Relaxed crystal structures

LiCaBi (Pnma), relaxed in HSE06+D3:
{"group": "Pnma", "cell": {"a": 7.558, "b": 4.636, "c": 8.145}, "sites": [["Ca", "4c", 0.0049, 0.25, 0.7076], ["Li", "4c", 0.157, 0.25, 0.0759], ["Bi", "4c", 0.2712, 0.25, 0.405]]}

NaCaBi (Pnma), relaxed in HSE06+D3:
{"group": "Pnma", "cell": {"a": 7.819, "b": 4.657, "c": 9.336}, "sites": [["Ca", "4c", 0.0442, 0.25, 0.6794], ["Na", "4c", 0.1345, 0.25, 0.0574], ["Bi", "4c", 0.2402, 0.25, 0.3721]]}

NaBaBi (Pnma), relaxed in HSE06+D3:
{"group": "Pnma", "cell": {"a": 8.461, "b": 5.135, "c": 9.306}, "sites": [["Ba", "4c", 0.0151, 0.25, 0.6995], ["Na", "4c", 0.1505, 0.25, 0.072], ["Bi", "4c", 0.2663, 0.25, 0.3974]]}

NaMgBi (Pnma), relaxed in HSE06+D3:
{"group": "Pnma", "cell": {"a": 7.812, "b": 4.646, "c": 8.514}, "sites": [["Na", "4c", 0.0195, 0.25, 0.6731], ["Mg", "4c", 0.1421, 0.25, 0.0666], ["Bi", "4c", 0.271, 0.25, 0.3842]]}

LiBaBi (Pnma), relaxed in HSE06+D3:
{"group": "Pnma", "cell": {"a": 8.366, "b": 5, "c": 8.52}, "sites": [["Ba", "4c", -0.0023, 0.25, 0.7055], ["Li", "4c", 0.1583, 0.25, 0.0775], ["Bi", "4c", 0.2884, 0.25, 0.4064]]}

LiBaSb (Pnma), relaxed in HSE06+D3:
{"group": "Pnma", "cell": {"a": 8.262, "b": 4.927, "c": 8.363}, "sites": [["Ba", "4c", -0.0028, 0.25, 0.7042], ["Li", "4c", 0.1564, 0.25, 0.0775], ["Sb", "4c", 0.2901, 0.25, 0.406]]}

KBaBi (Pnma), relaxed in HSE06+D3:
{"group": "Pnma", "cell": {"a": 8.692, "b": 5.177, "c": 10.58}, "sites": [["Ba", "4c", 0.0489, 0.25, 0.6758], ["K", "4c", 0.1337, 0.25, 0.0582], ["Bi", "4c", 0.2309, 0.25, 0.3723]]}
